Relaxed point defects in GeAc3KTe3 (P21/m)

Each is one defect in a periodic cell, named by the atoms that it adds and removes. Nearby atoms may have rearranged, and its site needn't be the most stable one. Unless it was free, the lattice is the bulk crystal's, which may come from another functional.

One Te vacancy (Ac18Ge6K6Te17, charge +2), loosely relaxed in r2SCAN+rVV10:
47
Lattice="-9.5739 0 -0.0477 0.0506 0 -13.4468 0 -14.1844 0" pbc="T T T"
Ac -1.034 -5.917 -11.878
Ge -8.377 -13.008 -11.824
Te -3.579 -13.004 -11.796
Ac -6.173 -10.635 -11.798
Ac -1 -10.631 -11.847
Ge -8.372 -8.294 -11.832
Te -3.592 -8.293 -11.835
Ac -6.14 -5.916 -11.805
Ge -8.368 -3.541 -11.835
Te -3.59 -3.541 -11.833
Ac -6.17 -1.191 -11.802
Ac -1.003 -1.201 -11.849
Ac -8.366 -13.009 -8.618
Ac -8.364 -8.271 -8.618
Ac -8.365 -3.559 -8.615
Te -6.063 -10.656 -8.497
Te -6.081 -5.914 -8.521
Te -6.061 -1.178 -8.503
K -3.615 -13.007 -8.411
K -3.607 -8.272 -8.405
Te -1.112 -5.916 -8.393
K -3.606 -3.559 -8.406
Te -1.134 -10.662 -8.321
Te -1.137 -1.169 -8.321
Te -8.432 -13.005 -5.12
K -5.971 -10.599 -5.122
Te -8.382 -8.214 -5.107
K -5.851 -5.92 -5.134
Te -8.38 -3.62 -5.104
K -5.975 -1.227 -5.127
Te -3.444 -8.366 -5.014
Te -3.454 -3.463 -5.013
Ac -1 -10.511 -4.88
Ac -1.218 -5.912 -4.908
Ac -0.997 -1.324 -4.878
Te -5.925 -10.677 -1.709
Ge -1.205 -10.67 -1.733
Ac -3.382 -8.285 -1.708
Te -5.95 -5.912 -1.701
Ge -1.187 -5.911 -1.702
Ac -3.381 -3.549 -1.708
Te -5.922 -1.151 -1.717
Ge -1.204 -1.154 -1.729
Ac -8.524 -13.008 -1.607
Ac -3.363 -13.009 -1.573
Ac -8.516 -8.248 -1.6
Ac -8.52 -3.581 -1.605

One Ge vacancy (Ac18Ge5K6Te18, charge +4), loosely relaxed in r2SCAN+rVV10:
47
Lattice="-9.5739 0 -0.0477 0.0506 0 -13.4468 0 -14.1844 0" pbc="T T T"
Ac -1.176 -10.42 -11.901
Ac -0.91 -5.914 -11.896
Ac -1.178 -1.397 -11.893
Te -3.597 -12.998 -11.785
Ac -5.927 -10.372 -11.788
Ge -8.343 -8.374 -11.82
Te -3.559 -8.133 -11.817
Ac -6.236 -5.915 -11.797
Te -3.557 -3.691 -11.811
Ge -8.338 -3.448 -11.82
Ac -5.93 -1.432 -11.796
Te -6.095 -10.712 -8.583
Te -6.098 -1.113 -8.589
Te -1.073 -10.712 -8.477
Ac -8.363 -8.279 -8.548
Te -6.071 -5.915 -8.54
Ac -8.359 -3.546 -8.545
Te -1.079 -1.119 -8.469
K -3.597 -13.005 -8.359
K -3.6 -8.278 -8.359
Te -1.104 -5.912 -8.436
K -3.608 -3.551 -8.355
Ac -8.346 -13.005 -8.215
K -5.894 -10.609 -5.107
Te -8.429 -8.318 -5.112
K -5.964 -5.908 -5.13
Te -8.433 -3.503 -5.108
K -5.895 -1.211 -5.113
Te -8.418 -13.001 -5.022
Te -3.471 -13 -4.958
Te -3.473 -8.252 -4.999
Ac -1.138 -5.911 -4.958
Te -3.47 -3.57 -4.996
Ac -1.241 -10.603 -4.918
Ac -1.243 -1.216 -4.917
Ac -8.554 -13.005 -1.787
Ac -3.39 -8.217 -1.758
Ac -3.388 -3.605 -1.757
Ac -3.389 -13.006 -1.674
Ac -8.501 -8.278 -1.669
Te -5.947 -5.909 -1.663
Ge -1.164 -5.916 -1.666
Ac -8.51 -3.538 -1.667
Te -5.98 -10.688 -1.603
Ge -1.142 -10.671 -1.615
Te -5.977 -1.143 -1.618
Ge -1.144 -1.15 -1.6

One Ge vacancy (Ac18Ge5K6Te18, charge +2), loosely relaxed in r2SCAN+rVV10:
47
Lattice="-9.5739 0 -0.0477 0.0506 0 -13.4468 0 -14.1844 0" pbc="T T T"
Ac -1.035 -10.57 -11.902
Ac -0.989 -5.918 -11.882
Ac -1.05 -1.247 -11.894
Te -3.584 -13.002 -11.806
Ac -6.089 -10.551 -11.799
Ge -8.342 -8.318 -11.818
Te -3.593 -8.276 -11.809
Ac -6.177 -5.906 -11.786
Ge -8.357 -3.504 -11.819
Te -3.565 -3.542 -11.81
Ac -6.106 -1.276 -11.803
Ac -8.36 -8.266 -8.569
Ac -8.369 -3.556 -8.568
Te -6.092 -1.154 -8.554
Te -6.087 -10.673 -8.545
Te -6.068 -5.907 -8.52
Ac -8.361 -13.004 -8.433
K -3.599 -13.004 -8.375
Te -1.091 -10.662 -8.422
K -3.608 -8.282 -8.366
Te -1.118 -5.915 -8.407
K -3.606 -3.543 -8.368
Te -1.096 -1.157 -8.42
Te -8.408 -13.004 -5.084
K -5.906 -10.625 -5.114
Te -8.419 -8.292 -5.109
K -5.935 -5.91 -5.118
Te -8.422 -3.534 -5.108
K -5.907 -1.198 -5.119
Te -3.46 -13.001 -4.975
Te -3.461 -8.269 -4.981
Te -3.46 -3.552 -4.984
Ac -1.198 -10.623 -4.907
Ac -1.158 -5.913 -4.917
Ac -1.197 -1.198 -4.904
Ac -8.542 -13 -1.681
Ac -3.383 -13.002 -1.688
Te -5.96 -10.659 -1.654
Ac -3.375 -8.257 -1.717
Te -5.939 -5.907 -1.663
Ge -1.168 -5.917 -1.665
Ac -3.369 -3.568 -1.717
Te -5.96 -1.168 -1.659
Ge -1.145 -10.663 -1.644
Ac -8.514 -8.274 -1.645
Ac -8.525 -3.542 -1.645
Ge -1.149 -1.155 -1.64

One Ge vacancy (Ac18Ge5K6Te18, charge +3, atomic moments summing to 0.2 μB), loosely relaxed in r2SCAN+rVV10:
47
Lattice="-9.5739 0 -0.0477 0.0506 0 -13.4468 0 -14.1844 0" pbc="T T T"
Ac -1.094 -10.501 -11.903
Ac -0.952 -5.916 -11.894
Ac -1.103 -1.314 -11.896
Te -3.588 -13 -11.796
Ac -6.016 -10.467 -11.789
Ge -8.339 -8.34 -11.821
Te -3.571 -8.224 -11.817
Ac -6.199 -5.91 -11.796
Te -3.559 -3.597 -11.812
Ge -8.349 -3.483 -11.82
Ac -6.024 -1.353 -11.797
Te -6.09 -10.689 -8.557
Ac -8.359 -8.271 -8.562
Ac -8.364 -3.552 -8.559
Te -6.093 -1.135 -8.566
Te -6.068 -5.909 -8.531
K -3.596 -13.003 -8.366
Te -1.082 -10.682 -8.446
K -3.603 -8.279 -8.365
Te -1.112 -5.913 -8.422
K -3.604 -3.545 -8.362
Te -1.085 -1.139 -8.442
Ac -8.353 -13.003 -8.309
K -5.903 -10.617 -5.107
Te -8.427 -8.304 -5.111
K -5.952 -5.909 -5.124
Te -8.43 -3.52 -5.11
K -5.903 -1.207 -5.113
Te -8.415 -13.006 -5.047
Te -3.468 -13.001 -4.966
Te -3.469 -8.262 -4.992
Te -3.468 -3.562 -4.989
Ac -1.223 -10.612 -4.911
Ac -1.153 -5.911 -4.936
Ac -1.225 -1.21 -4.909
Ac -8.553 -13.003 -1.735
Ac -3.384 -13.003 -1.683
Ac -8.508 -8.269 -1.658
Ac -3.381 -8.233 -1.743
Te -5.94 -5.908 -1.664
Ge -1.168 -5.915 -1.665
Ac -3.378 -3.59 -1.741
Ac -8.516 -3.547 -1.657
Te -5.971 -10.673 -1.627
Ge -1.143 -10.664 -1.634
Te -5.97 -1.156 -1.638
Ge -1.147 -1.157 -1.624

One Ac vacancy (Ac17Ge6K6Te18, charge -3), relaxed in r2SCAN+rVV10:
47
Lattice="-9.5739 0 -0.0477 0.0506 0 -13.4468 0 -14.1844 0" pbc="T T T"
Ge -8.378 -13 -12.012
Ac -1.003 -5.91 -11.85
Te -3.587 -13.001 -11.834
Ac -0.958 -10.705 -11.783
Ge -8.368 -8.268 -11.829
Te -3.587 -8.268 -11.83
Ac -6.167 -5.91 -11.783
Te -3.586 -3.552 -11.833
Ge -8.369 -3.548 -11.831
Ac -0.96 -1.117 -11.784
Ac -6.213 -10.708 -11.736
Ac -6.211 -1.107 -11.735
Ac -8.352 -8.395 -8.572
Ac -8.348 -3.427 -8.573
Te -6.031 -1.22 -8.552
Te -6.035 -10.602 -8.55
Te -6.116 -5.914 -8.509
K -3.619 -13.002 -8.389
Te -1.133 -10.618 -8.379
K -3.595 -8.257 -8.39
Te -1.057 -5.909 -8.374
K -3.595 -3.568 -8.39
Te -1.131 -1.204 -8.381
K -5.952 -10.679 -5.192
K -5.953 -1.149 -5.191
Te -8.404 -8.262 -5.081
K -5.914 -5.913 -5.113
Te -8.41 -3.565 -5.08
Te -8.431 -13.004 -5.006
Te -3.466 -13.002 -4.981
Ac -1.13 -10.669 -4.974
Te -3.46 -8.276 -4.975
Te -3.458 -3.55 -4.977
Ac -1.131 -1.155 -4.977
Ac -1.171 -5.915 -4.881
Ac -8.511 -13.006 -1.656
Ac -3.334 -13.009 -1.697
Te -5.909 -10.616 -1.692
Ge -1.192 -10.615 -1.693
Ac -3.344 -8.3 -1.684
Te -5.952 -5.908 -1.675
Ge -1.154 -5.91 -1.684
Ac -3.342 -3.527 -1.686
Te -5.916 -1.203 -1.689
Ge -1.191 -1.207 -1.7
Ac -8.527 -8.304 -1.588
Ac -8.53 -3.525 -1.592

One Ac vacancy (Ac17Ge6K6Te18, charge -2, atomic moments summing to 0.4 μB), relaxed in r2SCAN+rVV10:
47
Lattice="-9.5739 0 -0.0477 0.0506 0 -13.4468 0 -14.1844 0" pbc="T T T"
Ge -8.37 -13.001 -11.973
Ac -0.993 -5.912 -11.853
Te -3.589 -13.003 -11.829
Ac -1.018 -10.63 -11.788
Ge -8.367 -8.271 -11.828
Te -3.586 -8.249 -11.837
Ac -6.18 -5.911 -11.781
Te -3.585 -3.576 -11.835
Ge -8.368 -3.549 -11.833
Ac -1.019 -1.192 -11.785
Ac -6.148 -10.624 -11.746
Ac -6.147 -1.195 -11.749
Te -6.062 -10.639 -8.583
Ac -8.351 -8.385 -8.57
Ac -8.348 -3.436 -8.571
Te -6.065 -1.182 -8.582
Te -6.107 -5.912 -8.511
K -3.618 -13.003 -8.385
Te -1.113 -10.642 -8.397
K -3.602 -8.276 -8.386
Te -1.067 -5.91 -8.383
K -3.603 -3.546 -8.386
Te -1.111 -1.179 -8.397
K -5.947 -10.683 -5.205
K -5.947 -1.144 -5.205
Te -8.403 -8.265 -5.082
K -5.91 -5.909 -5.115
Te -8.413 -3.556 -5.083
Te -3.456 -13.001 -4.975
Ac -1.123 -10.678 -4.983
Te -3.452 -8.289 -4.977
Te -3.449 -3.537 -4.978
Ac -1.127 -1.144 -4.983
Te -8.419 -13.007 -4.933
Ac -1.166 -5.914 -4.897
Ac -3.342 -13.008 -1.696
Te -5.921 -10.628 -1.685
Ge -1.181 -10.622 -1.657
Ac -3.35 -8.29 -1.701
Te -5.948 -5.908 -1.672
Ge -1.159 -5.912 -1.687
Ac -3.347 -3.536 -1.7
Te -5.927 -1.194 -1.686
Ge -1.186 -1.199 -1.656
Ac -8.533 -13.006 -1.623
Ac -8.527 -8.296 -1.598
Ac -8.531 -3.531 -1.6

One interstitial Te atom (Ac18Ge6K6Te19, charge -2), loosely relaxed in r2SCAN+rVV10:
49
Lattice="-9.5739 0 -0.0477 0.0506 0 -13.4468 0 -14.1844 0" pbc="T T T"
Te -3.602 -12.519 -12.062
Te -3.651 -4.011 -12.049
Ac -0.863 -1.172 -11.97
Ac -0.986 -10.621 -11.901
Ge -8.382 -8.284 -11.854
Ac -0.998 -5.927 -11.9
Ge -8.326 -12.952 -11.791
Ac -6.184 -10.6 -11.836
Te -3.581 -8.278 -11.792
Ac -6.196 -5.964 -11.85
Ge -8.343 -3.609 -11.792
Ac -6.161 -1.206 -11.749
Te -3.419 -1.141 -10.303
Ac -8.381 -12.987 -8.585
Ac -8.391 -8.268 -8.632
Ac -8.385 -3.573 -8.589
Te -6.101 -10.594 -8.515
Te -6.095 -5.95 -8.53
Te -1.128 -10.606 -8.38
K -3.62 -8.274 -8.38
Te -1.14 -5.933 -8.374
K -3.638 -12.865 -8.314
K -3.647 -3.649 -8.341
Te -6.298 -1.188 -8.293
Te -0.891 -1.185 -8.066
Te -8.402 -8.275 -5.154
K -5.904 -10.628 -5.129
K -5.902 -5.924 -5.148
Te -8.376 -12.968 -5.044
Te -3.438 -12.999 -4.99
Te -3.442 -8.278 -4.972
Te -8.379 -3.592 -5.042
Te -3.442 -3.554 -4.998
K -5.919 -1.185 -5.024
Ac -1.137 -10.64 -4.889
Ac -1.143 -5.913 -4.888
Ac -1.114 -1.19 -4.841
Te -5.969 -5.947 -1.758
Ac -3.339 -12.99 -1.717
Te -5.966 -10.601 -1.735
Ge -1.14 -10.617 -1.732
Ac -3.357 -8.288 -1.668
Ge -1.146 -5.931 -1.715
Ac -3.352 -3.577 -1.717
Ge -1.148 -1.182 -1.691
Ac -8.498 -12.981 -1.609
Ac -8.51 -8.277 -1.633
Ac -8.511 -3.581 -1.614
Te -5.937 -1.184 -1.633

One interstitial Ge atom (Ac18Ge7K6Te18, charge +2), relaxed in r2SCAN+rVV10:
49
Lattice="-9.5739 0 -0.0477 0.0506 0 -13.4468 0 -14.1844 0" pbc="T T T"
Ge -8.411 -3.54 -12.035
Ge -8.429 -12.985 -11.795
Te -3.643 -12.961 -11.763
Ac -1.035 -10.638 -11.784
Ge -8.436 -8.268 -11.781
Te -3.647 -8.294 -11.783
Ac -6.195 -5.974 -11.845
Ac -1.124 -5.982 -11.764
Ac -6.21 -1.116 -11.843
Ac -1.138 -1.121 -11.768
Ac -6.223 -10.638 -11.719
Te -3.877 -3.533 -11.745
Ac -8.422 -3.544 -8.724
Te -6.14 -5.898 -8.581
Te -6.146 -1.188 -8.58
Ac -8.4 -12.984 -8.544
Ac -8.4 -8.286 -8.541
Te -6.108 -10.636 -8.448
Te -1.162 -5.901 -8.358
K -3.678 -3.543 -8.361
Te -1.163 -1.183 -8.36
K -3.66 -12.999 -8.304
Te -1.163 -10.634 -8.328
K -3.658 -8.272 -8.322
Te -8.373 -3.543 -5.347
K -5.879 -5.962 -5.213
K -5.879 -1.129 -5.211
K -5.899 -10.641 -5.057
Te -8.417 -13.03 -5.045
Te -8.416 -8.252 -5.037
Te -3.485 -3.546 -4.952
Ac -1.168 -1.213 -4.951
Te -3.404 -13.022 -4.888
Ac -1.13 -10.642 -4.866
Te -3.404 -8.256 -4.902
Ac -1.163 -5.878 -4.944
Ac -8.009 -3.558 -2.096
Te -5.844 -6.034 -1.733
Ge -0.979 -5.742 -1.659
Ac -3.462 -3.55 -1.655
Te -5.86 -1.062 -1.731
Ac -8.479 -12.979 -1.561
Ac -3.317 -12.971 -1.627
Te -5.884 -10.642 -1.616
Ge -1.136 -10.636 -1.636
Ac -3.322 -8.319 -1.643
Ge -1.02 -1.355 -1.648
Ac -8.473 -8.31 -1.546
Ge -0.809 -3.553 -0.21

One interstitial Ge atom (Ac18Ge7K6Te18, charge +4), loosely relaxed in r2SCAN+rVV10:
49
Lattice="-9.5739 0 -0.0477 0.0506 0 -13.4468 0 -14.1844 0" pbc="T T T"
Ge -8.467 -3.546 -12.011
Te -3.733 -3.565 -11.862
Ge -8.398 -12.989 -11.781
Te -3.636 -12.964 -11.764
Ac -1.029 -10.647 -11.769
Ge -8.405 -8.277 -11.779
Te -3.644 -8.319 -11.789
Ac -6.186 -6.002 -11.834
Ac -6.153 -1.086 -11.827
Ac -6.19 -10.643 -11.696
Ac -1.136 -6.106 -11.69
Ac -1.09 -1.009 -11.722
Ac -8.395 -3.542 -8.694
Te -6.118 -5.883 -8.602
Te -6.116 -1.202 -8.594
Ac -8.374 -12.98 -8.497
Ac -8.371 -8.288 -8.477
Te -6.092 -10.632 -8.439
Te -1.15 -5.893 -8.358
K -3.658 -3.542 -8.42
Te -1.147 -1.187 -8.371
K -3.647 -12.987 -8.294
Te -1.134 -10.631 -8.333
K -3.65 -8.281 -8.309
Te -8.413 -3.543 -5.365
K -5.891 -5.979 -5.234
K -5.889 -1.109 -5.226
Te -8.454 -13.066 -4.998
K -5.942 -10.64 -5.045
Te -8.449 -8.212 -4.998
Ac -1.213 -5.884 -4.986
Te -3.526 -3.55 -5.014
Ac -1.224 -1.212 -5.002
Te -3.428 -13.011 -4.879
Ac -1.144 -10.634 -4.88
Te -3.426 -8.262 -4.896
Ac -7.944 -3.539 -2.208
Ac -3.488 -3.551 -1.774
Ac -3.37 -8.366 -1.66
Te -5.872 -6.028 -1.728
Te -5.875 -1.058 -1.718
Ac -8.484 -12.953 -1.553
Ac -3.347 -12.937 -1.632
Te -5.918 -10.638 -1.6
Ge -1.159 -10.632 -1.616
Ge -1.02 -5.679 -1.594
Ge -1.069 -1.387 -1.585
Ac -8.493 -8.324 -1.531
Ge -0.721 -3.549 -0.22

One interstitial Ge atom (Ac18Ge7K6Te18, charge -2), loosely relaxed in r2SCAN+rVV10:
49
Lattice="-9.5739 0 -0.0477 0.0506 0 -13.4468 0 -14.1844 0" pbc="T T T"
Ac -6.234 -10.577 -11.891
Ac -1.032 -1.223 -11.902
Ge -8.451 -13.012 -11.827
Te -3.674 -13.022 -11.767
Ac -1.021 -5.924 -11.812
Ge -8.389 -3.522 -11.793
Te -3.614 -3.532 -11.779
Ac -6.196 -1.209 -11.838
Te -3.675 -8.198 -11.681
Ge -8.412 -8.146 -11.661
Ac -6.219 -5.915 -11.744
Ac -1.303 -10.555 -11.534
Ac -8.392 -12.975 -8.662
Ac -8.373 -8.249 -8.562
Ac -8.384 -3.547 -8.615
Te -6.074 -10.64 -8.547
Te -6.097 -1.177 -8.537
Te -6.074 -5.898 -8.421
K -3.62 -3.539 -8.366
Te -1.127 -1.173 -8.384
K -3.634 -13.018 -8.335
K -3.635 -8.256 -8.262
Te -1.142 -5.9 -8.308
Te -1.147 -10.622 -8.186
Te -8.355 -13.096 -5.215
K -5.862 -1.269 -5.15
K -5.86 -10.705 -5.136
Te -8.368 -3.617 -5.099
Te -8.344 -8.342 -5.042
K -5.871 -5.98 -5.039
Te -3.409 -3.624 -4.964
Te -3.396 -13.062 -4.939
Te -3.391 -8.354 -4.882
Ac -1.133 -1.279 -4.9
Ac -1.07 -10.711 -4.776
Ac -1.108 -5.995 -4.811
Ac -8.359 -13.335 -1.855
Te -5.651 -10.716 -1.769
Ac -3.3 -3.675 -1.657
Te -5.825 -1.36 -1.718
Ge -1.127 -1.306 -1.694
Ac -3.292 -13.119 -1.629
Ge -1.168 -10.737 -1.573
Ac -3.317 -8.324 -1.566
Te -5.888 -5.972 -1.624
Ge -1.099 -6 -1.637
Ac -8.488 -3.652 -1.599
Ac -8.422 -8.359 -1.498
Ge -8.817 -11.069 -0.072

One interstitial Ge atom (Ac18Ge7K6Te18, charge +3, atomic moments summing to 0.5 μB), loosely relaxed in r2SCAN+rVV10:
49
Lattice="-9.5739 0 -0.0477 0.0506 0 -13.4468 0 -14.1844 0" pbc="T T T"
Ge -8.44 -3.542 -12.009
Ge -8.413 -12.984 -11.792
Te -3.641 -12.956 -11.764
Ac -1.026 -10.643 -11.785
Ge -8.422 -8.273 -11.783
Te -3.645 -8.317 -11.787
Ac -6.192 -5.996 -11.836
Te -3.817 -3.546 -11.806
Ac -6.185 -1.095 -11.828
Ac -6.213 -10.64 -11.713
Ac -1.128 -6.055 -11.727
Ac -1.105 -1.053 -11.748
Ac -8.41 -3.542 -8.698
Te -6.133 -5.888 -8.592
Te -6.136 -1.195 -8.585
Ac -8.389 -12.985 -8.527
Ac -8.386 -8.283 -8.514
Te -6.106 -10.635 -8.45
Te -1.161 -5.895 -8.358
K -3.674 -3.54 -8.385
Te -1.158 -1.185 -8.367
K -3.656 -12.993 -8.299
Te -1.149 -10.632 -8.334
K -3.656 -8.276 -8.317
Te -8.391 -3.544 -5.353
K -5.883 -5.969 -5.222
K -5.884 -1.121 -5.216
K -5.912 -10.64 -5.058
Te -8.432 -13.046 -5.025
Te -8.428 -8.234 -5.018
Ac -1.184 -5.88 -4.963
Te -3.502 -3.547 -4.979
Ac -1.191 -1.212 -4.975
Te -3.413 -13.019 -4.882
Ac -1.133 -10.64 -4.871
Te -3.409 -8.258 -4.9
Ac -7.983 -3.551 -2.15
Ac -3.346 -8.344 -1.652
Te -5.859 -6.031 -1.73
Ac -3.47 -3.55 -1.716
Te -5.868 -1.061 -1.721
Ac -8.48 -12.96 -1.558
Ac -3.331 -12.95 -1.63
Te -5.901 -10.64 -1.613
Ge -1.147 -10.633 -1.629
Ge -1.005 -5.715 -1.626
Ge -1.044 -1.37 -1.617
Ac -8.482 -8.321 -1.536
Ge -0.76 -3.553 -0.209

One interstitial K atom (Ac18Ge6K7Te18, charge +1), loosely relaxed in r2SCAN+rVV10:
49
Lattice="-9.5739 0 -0.0477 0.0506 0 -13.4468 0 -14.1844 0" pbc="T T T"
Ac -1.023 -10.642 -11.878
Ac -1.025 -5.944 -11.918
Ac -1.027 -1.15 -11.919
Ge -8.367 -13 -11.822
Te -3.603 -13.005 -11.815
Ac -6.163 -10.638 -11.811
Ge -8.368 -8.283 -11.821
Te -3.601 -8.273 -11.815
Ac -6.178 -5.926 -11.831
Ge -8.389 -3.546 -11.847
Te -3.602 -3.548 -11.847
Ac -6.176 -1.165 -11.834
Ac -8.503 -3.548 -8.772
Ac -8.39 -12.959 -8.624
Ac -8.389 -8.319 -8.624
Te -6.105 -5.96 -8.557
K -3.418 -3.548 -8.563
Te -6.106 -1.136 -8.559
Te -6.07 -10.64 -8.517
K -3.617 -12.987 -8.387
Te -1.141 -10.638 -8.39
K -3.617 -8.292 -8.386
Te -1.123 -5.954 -8.393
Te -1.123 -1.14 -8.396
K -5.783 -3.547 -6.542
Te -8.413 -12.935 -5.124
K -5.898 -10.64 -5.123
Te -8.412 -8.348 -5.122
Te -3.442 -12.98 -4.99
Te -3.441 -8.297 -4.99
K -5.95 -6.189 -4.973
Te -8.516 -3.549 -5.049
K -5.951 -0.906 -4.973
Ac -1.174 -10.642 -4.895
Ac -1.117 -6.002 -4.887
Te -3.224 -3.548 -4.903
Ac -1.119 -1.093 -4.888
Ac -3.365 -12.994 -1.691
Te -5.939 -10.641 -1.687
Ge -1.173 -10.639 -1.676
Ac -3.365 -8.294 -1.691
Te -5.937 -5.9 -1.67
Ge -1.161 -5.931 -1.686
Ac -3.34 -3.549 -1.669
Te -5.937 -1.194 -1.67
Ge -1.161 -1.163 -1.687
Ac -8.52 -12.982 -1.61
Ac -8.519 -8.299 -1.61
Ac -8.533 -3.548 -1.626

One interstitial Ac atom (Ac19Ge6K6Te18, charge +3), relaxed in r2SCAN+rVV10:
49
Lattice="-9.5739 0 -0.0477 0.0506 0 -13.4468 0 -14.1844 0" pbc="T T T"
Ac -1.167 -3.559 -13.366
Te -3.88 -3.513 -11.9
Te -3.629 -12.964 -11.791
Ge -8.335 -12.907 -11.773
Ac -1.005 -10.644 -11.81
Ge -8.322 -8.356 -11.77
Te -3.623 -8.312 -11.798
Ac -6.192 -5.976 -11.827
Ge -8.309 -3.554 -11.823
Ac -6.223 -1.116 -11.836
Ac -6.109 -10.644 -11.732
Ac -0.957 -6.356 -11.578
Ac -0.971 -0.745 -11.599
Te -6.047 -5.904 -8.584
Ac -8.327 -3.548 -8.628
Te -6.055 -1.187 -8.591
Ac -8.283 -12.956 -8.466
Te -6 -10.639 -8.458
Ac -8.277 -8.319 -8.458
K -3.57 -3.543 -8.527
Te -1.085 -10.635 -8.369
K -3.59 -13.004 -8.322
K -3.589 -8.278 -8.329
Te -1.077 -5.93 -8.313
Te -1.072 -1.164 -8.32
K -5.9 -5.968 -5.227
Te -8.367 -3.549 -5.214
Te -3.467 -3.542 -5.185
K -5.9 -1.123 -5.233
K -5.9 -10.639 -5.067
Te -8.412 -13.005 -5.047
Te -8.411 -8.272 -5.04
Te -3.437 -13.011 -4.936
Ac -1.166 -10.636 -4.901
Te -3.441 -8.268 -4.948
Ac -1.167 -5.926 -4.917
Ac -1.162 -1.169 -4.919
Ac -3.752 -3.558 -2.043
Ac -8.215 -3.53 -1.969
Te -5.97 -6.013 -1.763
Te -5.971 -1.074 -1.771
Ac -3.364 -12.96 -1.68
Ac -3.368 -8.324 -1.692
Ge -1.18 -5.914 -1.692
Ge -1.147 -1.181 -1.668
Ac -8.532 -12.927 -1.61
Te -5.944 -10.639 -1.636
Ge -1.176 -10.638 -1.631
Ac -8.539 -8.326 -1.597

Te in place of one K atom (Ac18Ge6K5Te19, charge +1), loosely relaxed in r2SCAN+rVV10:
48
Lattice="-9.5739 0 -0.0477 0.0506 0 -13.4468 0 -14.1844 0" pbc="T T T"
Ac -6.137 -10.648 -11.925
Ac -0.994 -5.914 -11.91
Ac -6.137 -1.16 -11.931
Ge -8.32 -13.002 -11.826
Te -3.581 -13.001 -11.766
Ac -0.996 -10.659 -11.841
Ge -8.324 -8.309 -11.821
Te -3.552 -8.266 -11.843
Ac -6.12 -5.907 -11.797
Te -3.552 -3.558 -11.847
Ge -8.326 -3.517 -11.813
Ac -0.996 -1.154 -11.845
Te -5.957 -10.541 -8.662
Te -5.948 -1.298 -8.673
Ac -8.338 -13.004 -8.57
Ac -8.394 -8.252 -8.602
Ac -8.403 -3.572 -8.606
Te -6.066 -5.909 -8.516
Te -1.089 -10.687 -8.385
K -3.522 -8.246 -8.412
Te -1.084 -5.917 -8.402
K -3.512 -3.584 -8.411
Te -1.089 -1.136 -8.383
Te -4.715 -13.023 -7.604
K -5.925 -1.207 -5.151
Te -8.396 -13.002 -5.106
K -5.924 -10.619 -5.147
Te -8.371 -8.256 -5.133
K -5.874 -5.912 -5.128
Te -8.371 -3.578 -5.133
Te -3.367 -13.011 -4.958
Te -3.433 -8.288 -5.017
Te -3.427 -3.536 -5.024
Ac -1.094 -10.596 -4.931
Ac -1.152 -5.917 -4.893
Ac -1.088 -1.227 -4.929
Te -5.921 -10.642 -1.761
Te -5.919 -1.179 -1.763
Ge -1.17 -10.641 -1.706
Ac -3.347 -8.277 -1.721
Te -5.931 -5.906 -1.69
Ge -1.13 -5.903 -1.689
Ac -3.345 -3.54 -1.725
Ge -1.166 -1.176 -1.706
Ac -8.537 -13.004 -1.636
Ac -3.365 -13.005 -1.617
Ac -8.501 -8.269 -1.637
Ac -8.503 -3.543 -1.643

Te in place of one K atom (Ac18Ge6K5Te19, charge -1), loosely relaxed in r2SCAN+rVV10:
48
Lattice="-9.5739 0 -0.0477 0.0506 0 -13.4468 0 -14.1844 0" pbc="T T T"
Te -3.55 -12.831 -11.941
Ac -1.01 -10.604 -11.895
Ac -0.987 -5.891 -11.903
Ge -8.341 -12.951 -11.812
Ac -6.133 -10.608 -11.822
Ge -8.344 -8.234 -11.834
Te -3.576 -8.227 -11.826
Ac -6.159 -5.889 -11.82
Te -3.569 -3.572 -11.823
Ge -8.342 -3.53 -11.803
Ac -1.022 -1.122 -11.811
Ac -6.018 -1.09 -11.598
Ac -8.431 -12.789 -8.609
Te -6.002 -10.659 -8.552
Ac -8.359 -8.346 -8.622
Ac -8.432 -3.733 -8.622
Te -3.763 -0.558 -8.568
Te -6.082 -5.971 -8.512
Te -1.221 -10.6 -8.399
K -3.644 -8.306 -8.383
Te -1.148 -6.02 -8.377
K -3.595 -3.757 -8.358
Te -6.57 -1.183 -8.353
Te -0.827 -1.173 -8.383
K -5.893 -10.631 -5.167
Te -8.421 -12.96 -5.076
Te -8.399 -8.256 -5.122
K -5.938 -5.874 -5.109
Te -8.427 -3.512 -5.087
K -5.873 -1.118 -5.08
Te -3.433 -12.933 -4.994
Te -3.46 -8.222 -4.984
Te -3.45 -3.538 -4.969
Ac -1.177 -10.616 -4.918
Ac -1.141 -5.889 -4.864
Ac -1.193 -1.127 -4.917
Ac -3.362 -12.966 -1.736
Te -5.942 -10.595 -1.718
Ge -1.144 -10.584 -1.694
Ac -3.352 -8.252 -1.701
Te -5.937 -5.872 -1.689
Ge -1.155 -5.883 -1.678
Ac -3.349 -3.521 -1.679
Ge -1.162 -1.154 -1.667
Ac -8.511 -12.978 -1.597
Ac -8.506 -8.259 -1.63
Ac -8.507 -3.484 -1.587
Te -5.93 -1.154 -1.568
